Relaxed surfaces of La3AlO (Pm-3m)

Miller indices refer to the conventional cell with roughly a = 5.1 Å. A slab's termination, or an adsorbate's site, needn't be the most stable one. Unless it was free, the lattice is the bulk crystal's, which may come from another functional.

A (100) slab (3 Al, 9 La and 3 O atoms), relaxed in r2SCAN+rVV10 with the first 5 atoms held:
15
Lattice="5.0183 0 0 0 5.0183 0 0 0 28.1858" pbc="T T F"
Al 0 0 12.838
La 2.509 2.509 12.838
La 2.509 0 15.347
La 0 2.509 15.347
O 2.509 2.509 15.347
La 2.509 2.509 7.791
Al 0 0 8.21
O 2.509 2.509 10.248
La 2.509 0 10.322
La 0 2.509 10.322
La 2.509 2.509 17.837
Al 0 0 17.993
La 2.509 0 20.354
La 0 2.509 20.354
O 2.509 2.509 20.411

A (111) slab (8 Al, 24 La and 8 O atoms), relaxed in r2SCAN+rVV10:
40
Lattice="7.097 0 0 0 12.2923 0 0 0 27.2293" pbc="T T F"
O 0 12.289 8.216
La 0 10.224 9.143
La 1.77 1.046 9.163
La 5.327 1.046 9.163
La 1.724 7.137 9.196
La 5.373 7.137 9.196
La 3.548 4.121 9.255
Al 0 4.139 9.497
Al 3.548 10.194 9.505
O 3.548 2.083 10.688
O 0 8.162 10.704
Al 0 0.006 12.111
La 3.548 0.018 12.146
Al 3.548 6.138 12.058
La 1.783 3.089 12.173
La 5.314 3.089 12.173
La 0 6.141 12.183
La 1.766 9.198 12.15
La 5.331 9.198 12.15
O 3.548 10.256 13.576
O 0 4.085 13.654
La 3.548 8.2 15.047
La 0 2.031 15.083
Al 3.548 2.043 15.118
La 1.783 5.143 15.079
La 5.314 5.143 15.079
La 1.765 11.252 15.056
La 5.332 11.252 15.056
Al 0 8.203 15.171
O 3.548 6.179 16.526
O 0 12.258 16.541
Al 0 4.147 17.724
Al 3.548 10.202 17.732
La 1.824 7.204 18.034
La 5.273 7.204 18.034
La 0 10.22 17.975
La 1.779 1.002 18.066
La 5.318 1.002 18.066
La 3.548 4.117 18.087
O 3.548 2.052 19.014

A (110) slab (6 Al, 18 La and 6 O atoms), relaxed in r2SCAN+rVV10:
30
Lattice="7.097 0 0 0 10.0366 0 0 0 26.2854" pbc="T T F"
La 1.74 7.527 7.994
La 5.357 7.527 7.994
La 3.548 0.161 9.498
La 3.548 4.858 9.498
O 3.548 7.527 9.603
O 3.548 2.509 9.673
Al 0 5.306 9.709
Al 0 9.749 9.709
La 1.756 2.509 11.331
La 5.341 2.509 11.331
La 1.831 7.527 11.442
La 5.266 7.527 11.442
La 0 0 13.143
Al 3.548 0 13.143
O 0 2.509 13.093
La 0 5.018 13.143
Al 3.548 5.018 13.143
O 0 7.527 13.193
La 1.831 2.509 14.843
La 5.266 2.509 14.843
La 1.756 7.527 14.954
La 5.341 7.527 14.954
Al 0 0.288 16.576
Al 0 4.73 16.576
O 3.548 7.527 16.612
O 3.548 2.509 16.682
La 3.548 5.179 16.787
La 3.548 9.876 16.787
La 1.74 2.509 18.291
La 5.357 2.509 18.291

A (221) slab (7 Al, 21 La and 7 O atoms), relaxed in r2SCAN+rVV10 with the first 12 atoms held:
35
Lattice="7.097 0 0 3.5485 10.6454 0 0 0 27.3494" pbc="T T F"
Al 3.548 8.28 12.002
La 7.097 8.28 12.002
O 3.548 0 12.838
La 1.774 5.323 12.838
La 5.323 5.323 12.838
La 3.548 2.366 13.675
Al 7.097 2.366 13.675
O 3.548 4.731 14.511
La 5.323 10.054 14.511
La 8.871 10.054 14.511
La 3.548 7.097 15.347
Al 7.097 7.097 15.347
La 1.811 1.877 7.994
La 5.286 1.877 7.994
La 3.548 9.512 8.484
Al 7.097 9.729 8.794
La 5.294 6.316 9.425
La 8.9 6.316 9.425
O 7.097 1.155 9.509
Al 3.548 3.517 10.358
La 7.097 3.519 10.529
O 7.097 5.999 11.12
La 1.759 0.57 11.19
La 5.338 0.57 11.19
La 1.784 4.129 16.216
La 5.313 4.129 16.216
O 3.548 9.511 16.261
Al 3.548 1.085 16.763
La 7.097 1.242 17.178
O 7.097 3.646 17.77
La 5.343 8.752 17.954
La 8.851 8.752 17.954
Al 3.548 6.013 18.33
La 7.097 5.57 19.11
O 7.097 7.767 19.083
